Relaxed structures from a DFT study of Si on Hf's site next to Sn on Hf's site in HfO2 (P21/c)

They can include metastable forms, forms that only their symmetry keeps from distorting, and reference structures, such as a clean host or a free molecule. Many lattices were held, and may come from another functional. Learned potentials proposed many of the starting structures, and made any amorphous part.

A supercell with the defect (30 Hf, 64 O, 1 Si and 1 Sn atoms, charge -2), relaxed in r2SCAN:
96
Lattice="1.7293 0 -10.4475 9.3624 0 5.2101 -5.1136 -10.3633 0.0068" pbc="T T T"
Hf 0.437 -2.321 -9.273
Si -1.979 -10.225 -9.143
O -0.801 -6.116 -8.659
O 1.177 -8.911 -8.018
O 1.026 -3.918 -7.955
O -2.278 -9.567 -7.658
O 1.537 -6.48 -7.734
O 1.379 -1.48 -7.587
O 3.342 -4.347 -7.026
Hf -0.043 -5.432 -6.756
Hf 5.088 -5.386 -6.752
Sn 4.835 -0.135 -6.686
Hf 2.204 -7.981 -6.311
Hf 2.132 -2.863 -6.271
Hf 7.33 -2.732 -6.29
O -1.206 -7.009 -6.125
O 3.872 -6.832 -6.03
O 3.879 -1.927 -6.023
O 5.667 -8.909 -5.45
O 0.558 -3.944 -5.31
O 5.777 -3.921 -5.346
O 0.757 -8.94 -5.171
O 6.269 -6.401 -5.156
O 1.07 -6.396 -5.127
O 1.094 -1.284 -5.035
O 6.31 -1.334 -5.008
O -2.123 -8.78 -4.618
O 3.016 -8.689 -4.458
O 8.113 -3.447 -4.392
O 2.896 -3.495 -4.346
Hf -0.476 -7.595 -4.184
Hf 4.653 -2.396 -4.15
Hf 4.667 -7.575 -4.142
Hf -0.48 -2.35 -4.094
Hf -3.351 -10.158 -3.706
Hf 1.749 -10.127 -3.706
Hf 1.721 -4.987 -3.694
Hf 6.889 -4.951 -3.733
O -1.659 -6.061 -3.425
O 3.458 -6.048 -3.413
O 3.481 -0.888 -3.438
O 8.579 -0.845 -3.417
O 0.128 -9.025 -2.716
O 5.303 -3.86 -2.738
O 0.184 -3.846 -2.703
O 4.812 -8.769 -2.512
O 0.653 -6.523 -2.497
O 5.842 -6.468 -2.549
O 5.769 -1.346 -2.49
O 0.681 -1.322 -2.391
O -2.575 -9.438 -1.901
O 2.381 -9.566 -1.763
O 2.491 -4.335 -1.773
O 7.615 -4.32 -1.81
Hf 4.234 -5.422 -1.563
Hf 4.238 -0.209 -1.552
Hf -0.904 -5.38 -1.524
Hf 9.331 -0.192 -1.55
Hf 6.336 -8.039 -1.212
Hf 1.311 -8.007 -1.097
Hf 1.388 -2.828 -1.08
Hf 6.451 -2.795 -1.099
O -2.082 -6.894 -0.802
O 3.025 -6.897 -0.812
O 3.085 -1.739 -0.837
O 8.135 -1.711 -0.777
O -0.242 -9.104 -0.13
O 4.866 -9.136 -0.057
O -0.207 -3.85 -0.098
O 4.871 -3.937 -0.123
O 5.365 -6.461 0.055
O 0.222 -6.41 0.114
O 5.375 -1.247 0.084
O 0.407 -0.882 0.359
O -2.98 -8.888 0.628
O 2.068 -8.629 0.802
O 2.092 -3.435 0.827
O 7.16 -3.445 0.82
Hf -1.29 -7.553 1.068
Hf 3.776 -7.556 1.056
Hf 3.868 -2.393 1.084
Hf 0.883 -10.152 1.546
Hf 5.998 -4.967 1.515
Hf 0.894 -4.949 1.539
O 2.644 -0.867 1.648
O 2.618 -6.042 1.791
O 7.77 -0.823 1.826
O 4.452 -9.018 2.476
O 4.435 -3.867 2.499
O 4.926 -6.511 2.675
O 5.035 -1.399 2.651
O 1.65 -9.493 3.422
O 6.755 -4.289 3.414
Hf 8.495 -0.122 3.745
Hf 5.548 -7.979 4.077
O 7.426 -1.697 4.466

A supercell with the defect (30 Hf, 64 O, 1 Si and 1 Sn atoms, charge -2), relaxed in HSE06:
96
Lattice="1.7293 0 -10.4475 9.3624 0 5.2101 -5.1136 -10.3633 0.0068" pbc="T T T"
Hf 0.43 -2.318 -9.267
Si -1.972 -10.227 -9.14
O -0.807 -6.126 -8.645
O 1.197 -8.9 -8.029
O 1.037 -3.917 -7.962
O -2.258 -9.556 -7.662
O 1.527 -6.474 -7.724
O 1.36 -1.484 -7.572
O 3.354 -4.325 -7.043
Hf -0.049 -5.431 -6.755
Hf 5.084 -5.386 -6.752
Sn 4.84 -0.142 -6.688
Hf 2.21 -7.98 -6.31
Hf 2.132 -2.864 -6.268
Hf 7.334 -2.731 -6.288
O -1.218 -6.993 -6.108
O 3.857 -6.812 -6.01
O 3.859 -1.904 -5.997
O 5.671 -8.895 -5.467
O 5.787 -3.916 -5.356
O 0.567 -3.942 -5.316
O 0.767 -8.93 -5.168
O 6.257 -6.398 -5.151
O 1.054 -6.393 -5.119
O 1.082 -1.286 -5.021
O 6.303 -1.34 -4.998
O -2.111 -8.8 -4.64
O 3.031 -8.711 -4.476
O 2.906 -3.518 -4.362
O 8.122 -3.459 -4.408
Hf -0.482 -7.598 -4.188
Hf 4.664 -7.58 -4.144
Hf 4.648 -2.397 -4.149
Hf -3.345 -10.157 -3.71
Hf 1.75 -10.126 -3.708
Hf 1.725 -4.991 -3.694
Hf 6.892 -4.951 -3.735
O -1.67 -6.075 -3.408
O 3.446 -6.07 -3.394
O 3.471 -0.903 -3.421
O 8.564 -0.862 -3.396
O 0.134 -9.03 -2.722
O 0.194 -3.851 -2.71
O 5.312 -3.864 -2.746
O 4.825 -8.775 -2.517
O 0.642 -6.523 -2.488
O 5.834 -6.467 -2.545
O 5.758 -1.345 -2.482
O 0.672 -1.324 -2.377
O -2.565 -9.422 -1.921
O 2.385 -9.55 -1.781
O 2.502 -4.324 -1.79
O 7.624 -4.304 -1.827
Hf 4.231 -5.425 -1.565
Hf 4.233 -0.209 -1.554
Hf -0.909 -5.381 -1.525
Hf 9.321 -0.191 -1.548
Hf 6.336 -8.041 -1.216
Hf 1.313 -8.008 -1.097
Hf 1.397 -2.834 -1.084
Hf 6.455 -2.795 -1.099
O -2.091 -6.88 -0.786
O 3.015 -6.883 -0.796
O 3.079 -1.729 -0.825
O 8.123 -1.696 -0.757
O -0.233 -9.099 -0.137
O 4.877 -9.135 -0.063
O 4.883 -3.935 -0.131
O -0.196 -3.844 -0.104
O 5.353 -6.463 0.059
O 0.21 -6.406 0.122
O 5.366 -1.246 0.088
O 0.396 -0.868 0.376
O -2.972 -8.902 0.613
O 2.08 -8.647 0.783
O 2.104 -3.453 0.808
O 7.168 -3.46 0.805
Hf 3.771 -7.557 1.056
Hf -1.29 -7.547 1.068
Hf 3.868 -2.394 1.079
Hf 8.876 -2.35 1.119
Hf 0.889 -10.152 1.548
Hf 6.002 -4.967 1.516
Hf 0.898 -4.945 1.541
O 2.634 -0.884 1.658
O 2.604 -6.063 1.811
O 7.763 -0.836 1.845
O 4.464 -9.021 2.467
O 4.441 -3.875 2.488
O 5.037 -1.407 2.648
O 4.915 -6.512 2.68
O 1.66 -9.477 3.406
O 6.763 -4.276 3.4
Hf 8.494 -0.119 3.746
Hf 5.552 -7.979 4.073
O 7.418 -1.678 4.487

A supercell with the defect (30 Hf, 64 O, 1 Si and 1 Sn atoms, charge -2), relaxed in PBEsol:
96
Lattice="1.7293 0 -10.4475 9.3624 0 5.2101 -5.1136 -10.3633 0.0068" pbc="T T T"
Hf 0.439 -2.318 -9.277
Si -1.996 -10.215 -9.151
O -0.8 -6.111 -8.658
O 1.178 -8.911 -8.012
O 1.027 -3.912 -7.953
O 1.539 -6.481 -7.735
O -2.264 -9.556 -7.645
O 1.388 -1.472 -7.595
O 3.342 -4.348 -7.025
Hf -0.041 -5.435 -6.756
Hf 5.09 -5.39 -6.751
Sn 4.852 -0.13 -6.695
Hf 2.205 -7.985 -6.311
Hf 2.131 -2.863 -6.272
Hf 7.324 -2.738 -6.294
O -1.21 -7.004 -6.12
O 3.879 -6.842 -6.032
O 3.875 -1.922 -6.015
O 5.683 -8.927 -5.427
O 0.559 -3.947 -5.307
O 5.775 -3.922 -5.345
O 0.749 -8.951 -5.178
O 6.268 -6.403 -5.156
O 1.073 -6.4 -5.13
O 1.093 -1.28 -5.042
O 6.312 -1.335 -5.008
O -2.119 -8.781 -4.619
O 3.015 -8.688 -4.457
O 8.113 -3.446 -4.395
O 2.895 -3.491 -4.344
Hf -0.474 -7.589 -4.183
Hf 4.654 -2.39 -4.15
Hf 4.671 -7.573 -4.139
Hf -0.478 -2.345 -4.096
Hf -3.353 -10.153 -3.705
Hf 1.747 -10.126 -3.705
Hf 1.719 -4.983 -3.696
Hf 6.888 -4.945 -3.734
O -1.661 -6.06 -3.425
O 3.458 -6.047 -3.416
O 3.481 -0.883 -3.437
O 8.578 -0.846 -3.416
O 0.13 -9.024 -2.715
O 5.304 -3.859 -2.736
O 0.184 -3.844 -2.702
O 4.816 -8.774 -2.511
O 0.652 -6.525 -2.5
O 5.841 -6.469 -2.55
O 5.769 -1.346 -2.493
O 0.682 -1.324 -2.4
O -2.576 -9.441 -1.897
O 2.384 -9.569 -1.764
O 2.491 -4.34 -1.776
O 7.618 -4.319 -1.813
Hf 4.235 -5.426 -1.564
Hf 4.239 -0.214 -1.551
Hf -0.901 -5.385 -1.524
Hf 9.336 -0.198 -1.547
Hf 6.332 -8.038 -1.206
Hf 1.31 -8.012 -1.098
Hf 1.384 -2.834 -1.082
Hf 6.448 -2.8 -1.101
O -2.082 -6.894 -0.803
O 3.024 -6.898 -0.814
O 3.086 -1.747 -0.844
O 8.133 -1.712 -0.778
O -0.24 -9.105 -0.125
O 4.866 -9.134 -0.053
O -0.209 -3.856 -0.097
O 4.871 -3.937 -0.122
O 5.363 -6.457 0.054
O 0.224 -6.41 0.111
O 5.375 -1.244 0.08
O 0.394 -0.904 0.342
O -2.972 -8.872 0.629
O 2.071 -8.628 0.801
O 2.094 -3.438 0.823
O 7.162 -3.443 0.818
Hf -1.287 -7.547 1.069
Hf 3.777 -7.55 1.057
Hf 3.869 -2.387 1.08
Hf 0.883 -10.147 1.544
Hf 5.996 -4.96 1.516
Hf 0.892 -4.943 1.538
O 2.638 -0.867 1.63
O 2.617 -6.04 1.792
O 7.771 -0.819 1.825
O 4.45 -9.014 2.482
O 4.435 -3.863 2.503
O 5.038 -1.397 2.644
O 4.925 -6.509 2.674
O 1.655 -9.492 3.422
O 6.756 -4.29 3.412
Hf 8.499 -0.131 3.744
Hf 5.547 -7.981 4.078
O 7.42 -1.701 4.46

A supercell with the defect (30 Hf, 64 O, 1 Si and 1 Sn atoms, charge -2), relaxed in RPBE:
96
Lattice="1.7293 0 -10.4475 9.3624 0 5.2101 -5.1136 -10.3633 0.0068" pbc="T T T"
Hf 0.446 -2.327 -9.282
Si -2.016 -10.203 -9.182
O -0.779 -6.088 -8.69
O 1.148 -8.928 -7.993
O 1.012 -3.913 -7.946
O -2.316 -9.564 -7.676
O 1.556 -6.493 -7.745
O 1.416 -1.467 -7.618
O 3.312 -4.4 -6.982
Hf -0.038 -5.435 -6.756
Hf 5.093 -5.387 -6.752
Sn 4.808 -0.1 -6.692
Hf 2.201 -7.987 -6.311
Hf 2.133 -2.857 -6.276
Hf 7.318 -2.728 -6.295
O -1.178 -7.048 -6.163
O 3.925 -6.9 -6.078
O 3.912 -1.972 -6.069
O 5.711 -8.979 -5.356
O 0.544 -3.952 -5.3
O 5.764 -3.931 -5.334
O 0.738 -8.969 -5.184
O 6.289 -6.409 -5.161
O 1.096 -6.401 -5.137
O 1.113 -1.276 -5.061
O 6.317 -1.321 -5.027
O -2.134 -8.757 -4.597
O 2.984 -8.643 -4.42
O 8.093 -3.417 -4.361
O 2.867 -3.443 -4.308
Hf -0.469 -7.591 -4.184
Hf 4.654 -2.391 -4.16
Hf 4.675 -7.575 -4.133
Hf -0.474 -2.349 -4.104
Hf -3.358 -10.158 -3.7
Hf 1.747 -10.131 -3.705
Hf 1.719 -4.98 -3.691
Hf 6.889 -4.949 -3.731
O -1.638 -6.031 -3.464
O 3.485 -6.005 -3.454
O 3.504 -0.851 -3.475
O 8.612 -0.806 -3.459
O 0.121 -9.016 -2.71
O 5.29 -3.852 -2.728
O 0.168 -3.833 -2.693
O 5.858 -6.471 -2.556
O 4.777 -8.747 -2.486
O 0.669 -6.525 -2.509
O 5.784 -1.348 -2.503
O 0.698 -1.321 -2.417
O -2.588 -9.462 -1.875
O 7.595 -4.355 -1.776
O 2.363 -9.607 -1.723
O 2.464 -4.365 -1.735
Hf 4.234 -5.415 -1.562
Hf 4.244 -0.212 -1.553
Hf 9.345 -0.194 -1.557
Hf -0.898 -5.379 -1.525
Hf 6.335 -8.034 -1.206
Hf 1.315 -8.009 -1.095
Hf 1.373 -2.816 -1.07
Hf 6.444 -2.797 -1.099
O 3.107 -1.775 -0.876
O -2.059 -6.918 -0.837
O 3.042 -6.921 -0.838
O 8.16 -1.745 -0.817
O -0.248 -9.112 -0.118
O -0.226 -3.867 -0.089
O 4.852 -3.94 -0.111
O 4.851 -9.14 -0.038
O 5.385 -6.456 0.047
O 0.241 -6.41 0.103
O 5.388 -1.244 0.078
O 0.427 -0.947 0.306
O -2.966 -8.849 0.644
O 2.046 -8.59 0.844
O 7.142 -3.41 0.848
O 2.063 -3.397 0.866
Hf -1.282 -7.557 1.068
Hf 3.781 -7.552 1.059
Hf 3.857 -2.38 1.09
Hf 0.892 -4.952 1.539
Hf 5.994 -4.962 1.515
Hf 0.878 -10.153 1.551
O 2.646 -0.824 1.601
O 2.649 -5.996 1.754
O 7.789 -0.792 1.793
O 4.428 -9.006 2.508
O 4.421 -3.851 2.514
O 5.03 -1.385 2.65
O 4.945 -6.511 2.667
O 6.735 -4.317 3.442
O 1.635 -9.532 3.464
Hf 8.501 -0.136 3.747
Hf 5.549 -7.976 4.088
O 7.44 -1.737 4.424
